Relaxed structures from a DFT study of H at the coincidence interface of Cu(111) with C-terminated 3C-SiC(-1-1-1)

They can include metastable forms and reference structures, such as a clean host or a free molecule. Learned potentials proposed many of the starting structures, and made any amorphous part.

A periodic cell (C36Cu91HSi36), relaxed in r2SCAN with the first 31 atoms held:
164
Lattice="8.8487 2.1895 0 -6.3205 6.5684 0 0 0 24.6943" pbc="T T T"
C 0.001 0.001 20.831
C 5.888 1.471 20.833
C -2.095 2.19 20.832
C 0.859 2.926 20.833
C 3.794 3.65 20.831
C -1.263 5.11 20.837
C 1.683 5.849 20.832
C 4.634 6.554 20.833
C -3.376 7.291 20.832
Si -0.4 1.711 21.481
Si 2.542 2.426 21.503
Si 5.48 3.178 21.503
Si -2.523 3.886 21.495
Si 0.427 4.63 21.495
Si 3.36 5.346 21.503
Si -4.638 6.063 21.481
Si -1.692 6.813 21.495
Si 1.25 7.556 21.481
Cu 0.001 0.001 23.526
Cu -1.202 2.199 23.702
Cu 1.297 2.203 23.661
Cu 3.759 2.185 23.695
Cu 6.296 2.212 23.661
Cu 2.542 4.413 23.695
Cu 5.08 4.353 23.695
Cu -3.814 6.512 23.702
Cu 3.789 6.536 23.661
Cu 1.228 6.618 23.702
Cu -2.509 4.327 23.794
Cu 0.038 4.422 23.794
Cu -1.317 6.581 23.794
Cu 0.019 1.454 1.042
Cu -5.069 5.83 1.042
Cu 1.265 8.049 1.042
Cu 2.541 1.45 1.082
Cu 5.061 1.485 1.102
Cu -1.248 3.648 1.112
Cu 1.285 3.638 1.102
Cu 3.795 3.652 1.102
Cu 6.328 3.667 1.082
Cu -2.535 5.831 1.111
Cu 2.515 5.837 1.081
Cu 5.039 5.832 1.103
Cu -0.001 5.854 1.111
Cu 1.271 0.727 3.116
Cu -2.526 2.924 3.147
Cu 0.014 2.91 3.137
Cu 7.596 2.923 3.115
Cu -3.798 5.11 3.138
Cu 1.272 5.105 3.146
Cu -2.516 7.304 3.147
Cu 0.013 7.313 3.137
Cu 2.531 7.304 3.116
Cu 2.544 2.911 3.152
Cu 5.069 2.935 3.152
Cu -1.256 5.111 3.151
Cu 3.786 5.11 3.153
Cu 0.012 0.003 5.178
Cu -1.258 2.186 5.186
Cu 1.276 2.185 5.195
Cu 3.813 2.192 5.207
Cu 6.337 2.195 5.193
Cu -2.524 4.385 5.189
Cu 0.011 4.372 5.191
Cu 2.537 4.372 5.209
Cu 5.061 4.388 5.207
Cu -3.782 6.577 5.185
Cu -1.245 6.573 5.189
Cu 1.283 6.569 5.185
Cu 3.798 6.574 5.194
Cu 0.004 1.454 7.238
Cu -1.26 3.647 7.234
Cu 0.026 5.832 7.233
Cu -5.043 5.854 7.237
Cu -2.51 5.851 7.233
Cu 1.292 8.025 7.237
Cu 2.542 1.47 7.253
Cu 5.083 1.46 7.255
Cu 1.274 3.64 7.256
Cu 3.807 3.649 7.276
Cu 6.327 3.644 7.254
Cu 2.553 5.836 7.251
Cu 5.066 5.849 7.256
Cu 1.273 0.749 9.319
Cu -2.533 2.905 9.29
Cu -0.012 2.884 9.283
Cu 2.541 2.924 9.347
Cu 5.076 2.913 9.347
Cu 7.595 2.904 9.318
Cu -1.241 5.113 9.274
Cu 1.313 5.097 9.29
Cu 3.821 5.114 9.346
Cu -3.787 5.159 9.281
Cu -2.509 7.33 9.291
Cu 0.071 7.29 9.282
Cu 2.57 7.3 9.318
Cu 0.064 4.319 11.247
Cu -2.573 4.382 11.24
Cu -1.208 6.637 11.245
Cu -6.303 6.569 11.341
Cu 6.347 2.099 11.384
Cu -1.353 2.179 11.363
Cu 1.199 2.231 11.384
Cu 1.354 6.478 11.361
Cu 3.895 6.624 11.382
Cu -3.728 6.676 11.362
Cu 3.786 2.219 11.467
Cu 5.075 4.348 11.468
Cu 2.591 4.391 11.463
H -1.25 5.112 12.338
C 3.795 3.652 13.234
C 0.002 0.003 13.325
C 2.965 0.743 13.278
C 0.83 2.929 13.279
C -4.198 4.391 13.283
C 6.728 4.388 13.274
C 1.69 5.825 13.278
C -0.417 8.014 13.279
C -1.261 5.111 13.476
Si -0.428 1.703 13.876
Si 2.522 2.442 13.87
Si 5.479 3.155 13.871
Si -2.557 3.867 13.94
Si 0.464 4.612 13.942
Si 3.382 5.359 13.872
Si -4.631 6.094 13.876
Si -1.692 6.855 13.941
Si 1.273 7.538 13.876
C -0.426 1.71 15.79
C 2.531 2.441 15.783
C 5.475 3.163 15.783
C -2.532 3.89 15.822
C 0.431 4.622 15.822
C 3.377 5.351 15.784
C -4.627 6.088 15.791
C -1.685 6.822 15.822
C 1.266 7.537 15.79
Si 1.264 1.221 16.408
Si 4.211 1.955 16.426
Si 7.164 2.675 16.408
Si -0.84 3.404 16.431
Si 2.117 4.138 16.427
Si 5.055 4.861 16.426
Si -2.952 5.599 16.431
Si 0.006 6.33 16.431
Si 2.955 7.058 16.408
C 1.266 1.22 18.307
C 4.21 1.95 18.317
C 7.164 2.677 18.307
C -0.837 3.408 18.321
C 2.114 4.141 18.318
C 5.059 4.861 18.317
C -2.949 5.593 18.32
C -0.001 6.33 18.321
C 2.953 7.056 18.307
Si 0.002 0.002 18.927
Si 5.897 1.467 18.939
Si -2.1 2.19 18.94
Si 0.851 2.921 18.94
Si 3.794 3.651 18.945
Si -1.262 5.11 18.948
Si 1.686 5.845 18.94
Si 4.634 6.564 18.94
Si -3.373 7.296 18.939

A periodic cell (C36Cu91HSi36), relaxed in r2SCAN with the first 31 atoms held:
164
Lattice="8.8487 2.1895 0 -6.3205 6.5684 0 0 0 24.6943" pbc="T T T"
C 0.001 0.001 20.831
C 5.888 1.471 20.833
C -2.095 2.19 20.832
C 0.859 2.926 20.833
C 3.794 3.65 20.831
C -1.263 5.11 20.837
C 1.683 5.849 20.832
C 4.634 6.554 20.833
C -3.376 7.291 20.832
Si -0.4 1.711 21.481
Si 2.542 2.426 21.503
Si 5.48 3.178 21.503
Si -2.523 3.886 21.495
Si 0.427 4.63 21.495
Si 3.36 5.346 21.503
Si -4.638 6.063 21.481
Si -1.692 6.813 21.495
Si 1.25 7.556 21.481
Cu 0.001 0.001 23.526
Cu -1.202 2.199 23.702
Cu 1.297 2.203 23.661
Cu 3.759 2.185 23.695
Cu 6.296 2.212 23.661
Cu 2.542 4.413 23.695
Cu 5.08 4.353 23.695
Cu -3.814 6.512 23.702
Cu 3.789 6.536 23.661
Cu 1.228 6.618 23.702
Cu -2.509 4.327 23.794
Cu 0.038 4.422 23.794
Cu -1.317 6.581 23.794
Cu 0.035 1.446 1.043
Cu -5.053 5.821 1.046
Cu 1.28 8.043 1.045
Cu 2.557 1.442 1.082
Cu 5.077 1.478 1.105
Cu -1.233 3.641 1.114
Cu 1.299 3.631 1.101
Cu 3.81 3.644 1.102
Cu 6.345 3.66 1.086
Cu -2.518 5.824 1.115
Cu 0.014 5.848 1.114
Cu 2.53 5.831 1.081
Cu 5.055 5.824 1.105
Cu 1.302 0.71 3.119
Cu 0.044 2.895 3.141
Cu 2.572 2.897 3.148
Cu 7.627 2.913 3.123
Cu -3.765 5.094 3.143
Cu 1.298 5.091 3.148
Cu 0.041 7.302 3.142
Cu 2.558 7.29 3.12
Cu -2.495 2.912 3.156
Cu 5.098 2.923 3.153
Cu -1.227 5.098 3.157
Cu 3.815 5.096 3.151
Cu -2.486 7.29 3.151
Cu -1.213 2.17 5.204
Cu 1.321 2.159 5.195
Cu 3.856 2.174 5.205
Cu 6.379 2.183 5.198
Cu 2.577 4.35 5.201
Cu -2.475 4.367 5.207
Cu 0.051 4.35 5.199
Cu 5.104 4.371 5.21
Cu -6.264 6.549 5.184
Cu -3.733 6.549 5.192
Cu -1.201 6.555 5.198
Cu 1.319 6.551 5.189
Cu 3.842 6.551 5.191
Cu 2.607 1.427 7.249
Cu 1.328 3.603 7.249
Cu -4.975 5.819 7.237
Cu 0.08 5.803 7.248
Cu 2.6 5.805 7.235
Cu 1.34 8.004 7.238
Cu 0.065 1.426 7.251
Cu 5.134 1.444 7.26
Cu -1.2 3.623 7.272
Cu 3.86 3.626 7.264
Cu 6.38 3.632 7.272
Cu -2.439 5.826 7.261
Cu 5.128 5.829 7.261
Cu 1.349 0.705 9.317
Cu 2.615 2.848 9.297
Cu -2.465 2.91 9.348
Cu 0.057 2.86 9.319
Cu 7.652 2.878 9.32
Cu 1.366 5.02 9.295
Cu -3.673 5.122 9.318
Cu -1.156 5.08 9.336
Cu 3.893 5.102 9.305
Cu -2.41 7.283 9.34
Cu 0.091 7.264 9.276
Cu 2.661 7.281 9.268
Cu 5.132 2.904 9.352
Cu 1.43 6.539 11.168
Cu 2.759 4.265 11.294
Cu -6.243 6.54 11.337
Cu 4.005 6.583 11.349
Cu 6.386 2.048 11.373
Cu -1.278 2.118 11.376
Cu 1.275 2.21 11.376
Cu 0.056 4.278 11.405
Cu -2.405 4.417 11.417
Cu -1.097 6.48 11.425
Cu -3.684 6.647 11.369
Cu 3.889 2.13 11.477
Cu 5.178 4.335 11.478
H 1.71 5.459 12.408
C 3.774 3.672 13.227
C -1.267 5.121 13.237
C 2.944 0.756 13.277
C 5.886 1.458 13.275
C 8.836 2.201 13.322
C 0.814 2.948 13.267
C -4.223 4.397 13.289
C 6.712 4.391 13.265
C 1.675 5.831 13.475
Si -0.443 1.713 13.871
Si 2.506 2.457 13.863
Si 5.461 3.165 13.869
Si -2.541 3.901 13.886
Si 3.408 5.355 13.936
Si -4.646 6.102 13.876
Si -1.703 6.822 13.886
Si 1.247 7.581 13.905
Si 0.371 4.604 13.963
C -0.437 1.714 15.788
C 2.518 2.448 15.776
C 5.466 3.168 15.78
C -2.532 3.902 15.791
C 0.399 4.62 15.833
C 3.378 5.354 15.818
C -4.637 6.093 15.79
C -1.692 6.815 15.789
C 1.254 7.544 15.803
Si 1.254 1.226 16.405
Si 4.202 1.952 16.408
Si 7.154 2.682 16.414
Si -0.859 3.403 16.439
Si 2.102 4.14 16.427
Si 5.061 4.868 16.427
Si -2.958 5.602 16.419
Si -0.012 6.335 16.432
Si 2.948 7.067 16.419
C 1.26 1.222 18.305
C 4.205 1.949 18.306
C 7.158 2.681 18.31
C -0.846 3.408 18.325
C 2.105 4.143 18.317
C 5.06 4.865 18.317
C -2.954 5.595 18.313
C -0.008 6.333 18.32
C 2.947 7.06 18.312
Si -0.003 0.005 18.93
Si 2.943 0.729 18.936
Si 5.891 1.469 18.939
Si -2.104 2.191 18.945
Si 0.845 2.923 18.941
Si 3.79 3.652 18.94
Si -1.269 5.112 18.948
Si 1.679 5.848 18.94
Si 4.631 6.567 18.939

A periodic cell (C36Cu91HSi36), relaxed in r2SCAN with the first 31 atoms held:
164
Lattice="8.8487 2.1895 0 -6.3205 6.5684 0 0 0 24.6943" pbc="T T T"
C 0.001 0.001 20.831
C 5.888 1.471 20.833
C -2.095 2.19 20.832
C 0.859 2.926 20.833
C 3.794 3.65 20.831
C -1.263 5.11 20.837
C 1.683 5.849 20.832
C 4.634 6.554 20.833
C -3.376 7.291 20.832
Si -0.4 1.711 21.481
Si 2.542 2.426 21.503
Si 5.48 3.178 21.503
Si -2.523 3.886 21.495
Si 0.427 4.63 21.495
Si 3.36 5.346 21.503
Si -4.638 6.063 21.481
Si -1.692 6.813 21.495
Si 1.25 7.556 21.481
Cu 0.001 0.001 23.526
Cu -1.202 2.199 23.702
Cu 1.297 2.203 23.661
Cu 3.759 2.185 23.695
Cu 6.296 2.212 23.661
Cu 2.542 4.413 23.695
Cu 5.08 4.353 23.695
Cu -3.814 6.512 23.702
Cu 3.789 6.536 23.661
Cu 1.228 6.618 23.702
Cu -2.509 4.327 23.794
Cu 0.038 4.422 23.794
Cu -1.317 6.581 23.794
Cu 0.006 1.448 1.043
Cu -5.083 5.824 1.043
Cu 1.25 8.044 1.045
Cu 2.527 1.445 1.083
Cu 5.046 1.48 1.102
Cu -1.261 3.643 1.113
Cu 1.27 3.633 1.102
Cu 3.78 3.648 1.102
Cu 6.315 3.662 1.083
Cu -2.55 5.826 1.114
Cu -0.017 5.849 1.114
Cu 2.499 5.833 1.083
Cu 5.025 5.828 1.104
Cu 1.246 0.716 3.119
Cu -2.552 2.917 3.15
Cu -0.01 2.9 3.139
Cu 2.516 2.904 3.15
Cu 5.041 2.927 3.149
Cu 7.57 2.915 3.117
Cu -3.826 5.1 3.146
Cu 1.242 5.096 3.149
Cu -2.543 7.294 3.149
Cu -0.016 7.303 3.141
Cu 2.502 7.295 3.121
Cu -1.285 5.099 3.154
Cu 3.757 5.103 3.153
Cu -1.293 2.173 5.188
Cu 1.243 2.17 5.195
Cu 3.772 2.182 5.2
Cu 6.297 2.184 5.188
Cu -2.565 4.371 5.203
Cu -0.032 4.356 5.196
Cu 2.493 4.363 5.21
Cu 5.02 4.379 5.203
Cu -3.82 6.561 5.198
Cu -1.289 6.554 5.194
Cu 1.237 6.554 5.191
Cu 3.753 6.561 5.205
Cu 2.503 8.746 5.183
Cu -0.031 1.442 7.237
Cu 5.03 1.441 7.239
Cu -1.316 3.618 7.248
Cu 6.274 3.637 7.244
Cu -0.034 5.804 7.244
Cu 1.233 8.008 7.232
Cu 2.502 1.453 7.258
Cu 1.217 3.623 7.259
Cu 3.748 3.64 7.26
Cu -5.092 5.832 7.255
Cu -2.564 5.829 7.258
Cu 2.484 5.818 7.266
Cu 5.008 5.833 7.271
Cu 1.23 0.731 9.324
Cu -2.613 2.9 9.334
Cu -0.075 2.886 9.319
Cu 2.473 2.907 9.331
Cu 4.988 2.911 9.282
Cu 7.564 2.909 9.263
Cu -1.319 5.045 9.287
Cu 1.217 5.05 9.332
Cu -3.832 5.126 9.334
Cu 3.732 5.103 9.344
Cu -0.019 7.231 9.275
Cu -2.55 7.303 9.315
Cu 2.495 7.285 9.318
Cu 6.296 2.151 11.159
Cu 8.807 2.184 11.342
Cu -1.328 6.428 11.279
Cu 1.317 6.465 11.348
Cu -1.431 2.147 11.366
Cu 3.715 2.178 11.421
Cu 1.123 2.251 11.373
Cu -0.117 4.335 11.417
Cu 4.974 4.304 11.443
Cu -2.61 4.371 11.43
Cu 3.834 6.601 11.383
Cu -3.814 6.667 11.38
Cu 2.5 4.365 11.464
H -0.434 7.682 12.403
C 3.811 3.658 13.227
C -1.249 5.132 13.226
C 0.018 0.011 13.33
C 2.987 0.757 13.274
C -2.102 2.202 13.289
C 0.847 2.937 13.278
C -4.183 4.4 13.27
C 1.705 5.846 13.274
C -0.391 8.021 13.479
Si -0.411 1.711 13.88
Si 2.537 2.45 13.868
Si 5.485 3.198 13.903
Si -2.509 3.905 13.889
Si 0.437 4.639 13.881
Si 3.398 5.369 13.863
Si -4.612 6.102 13.875
Si 1.335 7.537 13.944
Si -1.701 6.789 13.955
C -0.413 1.714 15.793
C 2.54 2.445 15.779
C 5.485 3.169 15.797
C -2.515 3.903 15.792
C 0.428 4.632 15.787
C 3.388 5.358 15.777
C -4.615 6.091 15.792
C -1.682 6.804 15.828
C 1.287 7.54 15.828
Si 1.275 1.226 16.408
Si 4.217 1.952 16.422
Si 7.177 2.684 16.421
Si -0.831 3.413 16.419
Si 2.118 4.146 16.407
Si 5.069 4.873 16.418
Si -2.946 5.594 16.439
Si 0.013 6.327 16.435
Si 2.974 7.06 16.424
C 1.272 1.222 18.307
C 4.215 1.949 18.314
C 7.17 2.681 18.313
C -0.832 3.412 18.313
C 2.115 4.145 18.305
C 5.066 4.867 18.312
C -2.946 5.592 18.325
C 0.004 6.33 18.322
C 2.962 7.057 18.316
Si 0.008 0.004 18.93
Si 5.902 1.468 18.94
Si -2.094 2.195 18.939
Si 0.855 2.925 18.936
Si 3.798 3.654 18.938
Si -4.209 4.375 18.945
Si -1.258 5.111 18.949
Si 1.691 5.846 18.94
Si -3.368 7.296 18.94

A periodic cell (C36Cu90HSi36), relaxed in r2SCAN with the first 31 atoms held:
163
Lattice="8.8487 2.1895 0 -6.3205 6.5684 0 0 0 24.6943" pbc="T T T"
C 0.001 0.001 20.831
C 5.888 1.471 20.833
C -2.095 2.19 20.832
C 0.859 2.926 20.833
C 3.794 3.65 20.831
C -1.263 5.11 20.837
C 1.683 5.849 20.832
C 4.634 6.554 20.833
C -3.376 7.291 20.832
Si -0.4 1.711 21.481
Si 2.542 2.426 21.503
Si 5.48 3.178 21.503
Si -2.523 3.886 21.495
Si 0.427 4.63 21.495
Si 3.36 5.346 21.503
Si -4.638 6.063 21.481
Si -1.692 6.813 21.495
Si 1.25 7.556 21.481
Cu 0.001 0.001 23.526
Cu -1.202 2.199 23.702
Cu 1.297 2.203 23.661
Cu 3.759 2.185 23.695
Cu 6.296 2.212 23.661
Cu 2.542 4.413 23.695
Cu 5.08 4.353 23.695
Cu -3.814 6.512 23.702
Cu 3.789 6.536 23.661
Cu 1.228 6.618 23.702
Cu -2.509 4.327 23.794
Cu 0.038 4.422 23.794
Cu -1.317 6.581 23.794
Cu 0.022 1.443 1.052
Cu 2.546 1.438 1.093
Cu 5.064 1.473 1.115
Cu -1.245 3.638 1.123
Cu 1.286 3.628 1.113
Cu 3.798 3.64 1.113
Cu 6.331 3.656 1.096
Cu -5.066 5.818 1.052
Cu -2.53 5.82 1.125
Cu 0.001 5.844 1.125
Cu 2.517 5.826 1.093
Cu 5.042 5.82 1.112
Cu 1.266 8.037 1.057
Cu 1.277 0.704 3.133
Cu 7.603 2.906 3.138
Cu 2.534 7.283 3.137
Cu -2.52 2.906 3.168
Cu 0.02 2.89 3.16
Cu 2.55 2.889 3.171
Cu 5.073 2.913 3.174
Cu -3.792 5.087 3.158
Cu -1.249 5.091 3.179
Cu 1.275 5.084 3.169
Cu 3.79 5.089 3.17
Cu -2.506 7.282 3.17
Cu 0.017 7.293 3.166
Cu -1.254 2.165 5.221
Cu 1.285 2.15 5.223
Cu 3.823 2.16 5.24
Cu 6.347 2.172 5.221
Cu 0.02 4.34 5.233
Cu 2.543 4.342 5.235
Cu -2.515 4.36 5.228
Cu 5.066 4.36 5.229
Cu -3.769 6.545 5.205
Cu -1.236 6.544 5.238
Cu 1.285 6.538 5.221
Cu 3.804 6.544 5.22
Cu 2.547 8.732 5.209
Cu 0 1.432 7.271
Cu 2.575 1.442 7.291
Cu 5.103 1.423 7.307
Cu -1.255 3.62 7.3
Cu 1.292 3.593 7.3
Cu 3.82 3.603 7.308
Cu 6.326 3.617 7.295
Cu -5.039 5.811 7.263
Cu -2.472 5.82 7.298
Cu 0.036 5.788 7.298
Cu 2.557 5.794 7.286
Cu 5.072 5.805 7.285
Cu 1.293 7.989 7.279
H -3.674 6.6 8.386
Cu 1.282 0.707 9.345
Cu 7.584 2.862 9.34
Cu 0.031 7.224 9.342
Cu 2.562 7.243 9.341
Cu 5.066 2.84 9.372
Cu -2.532 2.893 9.364
Cu 0.005 2.851 9.35
Cu 2.575 2.858 9.381
Cu 1.301 5.026 9.365
Cu -3.739 5.099 9.352
Cu -1.22 5.068 9.368
Cu 3.821 5.06 9.362
Cu -6.286 6.531 11.345
Cu 6.338 2.029 11.383
Cu -1.349 2.114 11.387
Cu 1.218 2.205 11.392
Cu -0.013 4.301 11.45
Cu -2.487 4.404 11.437
Cu 1.384 6.436 11.381
Cu -1.173 6.488 11.428
Cu -3.722 6.642 11.356
Cu 3.933 6.581 11.378
Cu 3.811 2.132 11.493
Cu 2.607 4.332 11.474
Cu 5.081 4.293 11.476
C 3.793 3.666 13.242
C -1.263 5.112 13.235
C 0 0.011 13.324
C 2.964 0.759 13.263
C 0.826 2.936 13.273
C -4.199 4.4 13.285
C 6.723 4.388 13.279
C 1.695 5.834 13.293
C -0.419 8.022 13.286
Si -0.43 1.709 13.876
Si 2.519 2.454 13.868
Si 5.475 3.16 13.875
Si -2.527 3.898 13.894
Si 0.424 4.634 13.894
Si 3.385 5.371 13.877
Si -4.631 6.103 13.867
Si -1.687 6.817 13.884
Si 1.274 7.546 13.877
C -0.427 1.715 15.788
C 2.528 2.445 15.777
C 5.474 3.167 15.782
C -2.524 3.902 15.793
C 0.418 4.63 15.792
C 3.378 5.359 15.784
C -4.626 6.095 15.784
C -1.683 6.813 15.786
C 1.265 7.544 15.79
Si 1.263 1.226 16.404
Si 4.211 1.951 16.407
Si 7.163 2.68 16.407
Si -0.841 3.412 16.42
Si 2.109 4.146 16.409
Si 5.06 4.87 16.411
Si -2.949 5.602 16.417
Si 0.002 6.333 16.417
Si 2.955 7.065 16.405
C 1.265 1.222 18.304
C 4.21 1.949 18.306
C 7.163 2.68 18.306
C -0.838 3.412 18.314
C 2.109 4.144 18.307
C 5.061 4.866 18.308
C -2.949 5.596 18.312
C -0.002 6.332 18.312
C 2.952 7.06 18.305
Si 0.001 0.005 18.926
Si 2.947 0.729 18.935
Si 5.896 1.468 18.935
Si -2.1 2.194 18.936
Si 0.85 2.925 18.935
Si 3.794 3.653 18.935
Si -1.263 5.113 18.944
Si 1.684 5.848 18.935
Si 4.634 6.567 18.935

A slab (C36Cu91HSi36, net moment 7.8 μB), relaxed in r2SCAN with the first 31 atoms held:
164
Lattice="8.8487 2.1895 0 -6.3205 6.5684 0 0 0 35.66" pbc="T T F"
C 0.001 0 13.914
C 5.888 1.47 13.917
C -2.095 2.189 13.915
C 0.859 2.925 13.917
C 3.794 3.649 13.915
C -1.263 5.109 13.92
C 1.683 5.848 13.915
C 4.634 6.553 13.917
C -3.376 7.29 13.915
Si -0.4 1.71 14.564
Si 2.542 2.425 14.586
Si 5.479 3.177 14.586
Si -2.523 3.885 14.578
Si 0.427 4.629 14.578
Si 3.36 5.345 14.586
Si -4.638 6.062 14.564
Si -1.692 6.812 14.578
Si 1.25 7.555 14.564
Cu 0.001 0 16.609
Cu 1.297 2.202 16.744
Cu 6.296 2.211 16.744
Cu 3.789 6.535 16.744
Cu -1.202 2.198 16.786
Cu 3.759 2.184 16.779
Cu 2.542 4.412 16.779
Cu 5.08 4.352 16.779
Cu -3.814 6.511 16.786
Cu 1.227 6.617 16.786
Cu -2.509 4.326 16.877
Cu 0.038 4.421 16.877
Cu -1.317 6.58 16.877
H 3.794 3.649 5.247
C 3.794 3.649 6.344
C 0.002 0 6.499
C 2.951 0.734 6.506
C 5.898 1.463 6.506
C 0.848 2.92 6.506
C 6.739 4.377 6.506
C -1.263 5.109 6.502
C 1.691 5.836 6.506
C 4.635 6.565 6.506
Si -0.42 1.703 6.937
Si 2.54 2.443 6.949
Si 5.465 3.166 6.949
Si -2.526 3.893 6.941
Si 0.422 4.623 6.941
Si 3.376 5.338 6.949
Si -4.633 6.082 6.937
Si -1.684 6.811 6.941
Si 1.266 7.541 6.937
C -0.42 1.704 8.881
C 2.534 2.439 8.871
C 5.472 3.163 8.871
C -2.526 3.892 8.884
C 0.423 4.624 8.884
C 3.375 5.345 8.871
C -4.633 6.082 8.881
C -1.685 6.811 8.884
C 1.265 7.541 8.881
Si 1.269 1.22 9.492
Si 4.213 1.946 9.499
Si 7.16 2.677 9.492
Si -0.839 3.406 9.5
Si 2.109 4.137 9.499
Si 5.059 4.864 9.499
Si -2.949 5.594 9.5
Si 0 6.327 9.5
Si 2.952 7.051 9.492
C 1.266 1.217 11.388
C 4.211 1.946 11.393
C 7.164 2.677 11.388
C -0.837 3.407 11.394
C 2.11 4.139 11.393
C 5.06 4.863 11.393
C -2.949 5.591 11.394
C -0.001 6.329 11.394
C 2.951 7.054 11.388
Si 0.001 0 12.014
Si 5.897 1.465 12.023
Si -2.1 2.19 12.023
Si 0.85 2.92 12.023
Si 3.794 3.649 12.025
Si -1.262 5.109 12.029
Si 1.684 5.843 12.023
Si 4.634 6.563 12.023
Si -3.372 7.293 12.023
Cu 0.019 1.451 18.833
Cu -5.069 5.826 18.833
Cu 1.264 8.045 18.833
Cu 2.54 1.445 18.871
Cu 5.06 1.479 18.89
Cu -1.249 3.644 18.9
Cu 1.284 3.635 18.889
Cu 3.794 3.647 18.888
Cu 6.328 3.662 18.871
Cu -2.535 5.826 18.9
Cu -0.002 5.85 18.901
Cu 2.515 5.835 18.871
Cu 5.039 5.828 18.889
Cu 1.264 0.72 20.917
Cu -2.53 2.918 20.945
Cu 0.01 2.906 20.938
Cu 2.537 2.906 20.945
Cu 5.061 2.925 20.946
Cu 7.59 2.919 20.918
Cu -3.804 5.102 20.937
Cu 1.265 5.101 20.946
Cu 3.782 5.102 20.945
Cu -2.524 7.294 20.945
Cu 0.004 7.305 20.94
Cu 2.523 7.298 20.918
Cu -1.263 5.104 20.953
Cu -1.265 2.18 22.997
Cu 1.264 2.175 22.998
Cu 3.795 2.18 23.006
Cu 6.323 2.186 22.998
Cu -2.535 4.373 23.002
Cu -0.003 4.367 23.002
Cu 2.523 4.365 23.005
Cu 5.051 4.374 23.005
Cu -3.797 6.559 22.997
Cu -1.263 6.563 23.002
Cu 1.262 6.561 22.997
Cu 3.782 6.56 22.998
Cu 2.525 8.749 22.993
Cu -0.005 1.45 25.064
Cu 2.525 1.451 25.066
Cu 5.055 1.452 25.066
Cu -1.271 3.64 25.065
Cu 1.257 3.637 25.066
Cu 3.787 3.641 25.067
Cu 6.315 3.642 25.064
Cu -5.062 5.83 25.063
Cu -2.533 5.832 25.066
Cu -0.004 5.829 25.065
Cu 2.521 5.829 25.064
Cu 5.049 5.833 25.065
Cu 1.26 8.02 25.064
Cu 1.257 0.714 27.121
Cu -2.538 2.905 27.122
Cu -0.01 2.903 27.123
Cu 2.519 2.904 27.122
Cu 5.048 2.904 27.122
Cu 7.576 2.905 27.12
Cu -3.799 5.095 27.122
Cu -1.272 5.093 27.123
Cu 1.256 5.092 27.123
Cu 3.784 5.095 27.122
Cu -2.534 7.284 27.123
Cu -0.006 7.282 27.123
Cu 2.52 7.283 27.121
Cu -1.274 2.173 29.164
Cu 1.255 2.173 29.164
Cu 3.784 2.173 29.164
Cu 6.312 2.172 29.163
Cu -2.536 4.363 29.165
Cu -0.008 4.362 29.166
Cu 2.52 4.362 29.165
Cu 5.047 4.362 29.164
Cu -3.799 6.553 29.164
Cu -1.271 6.551 29.166
Cu 1.257 6.551 29.165
Cu 3.785 6.553 29.164
Cu 2.52 8.742 29.163
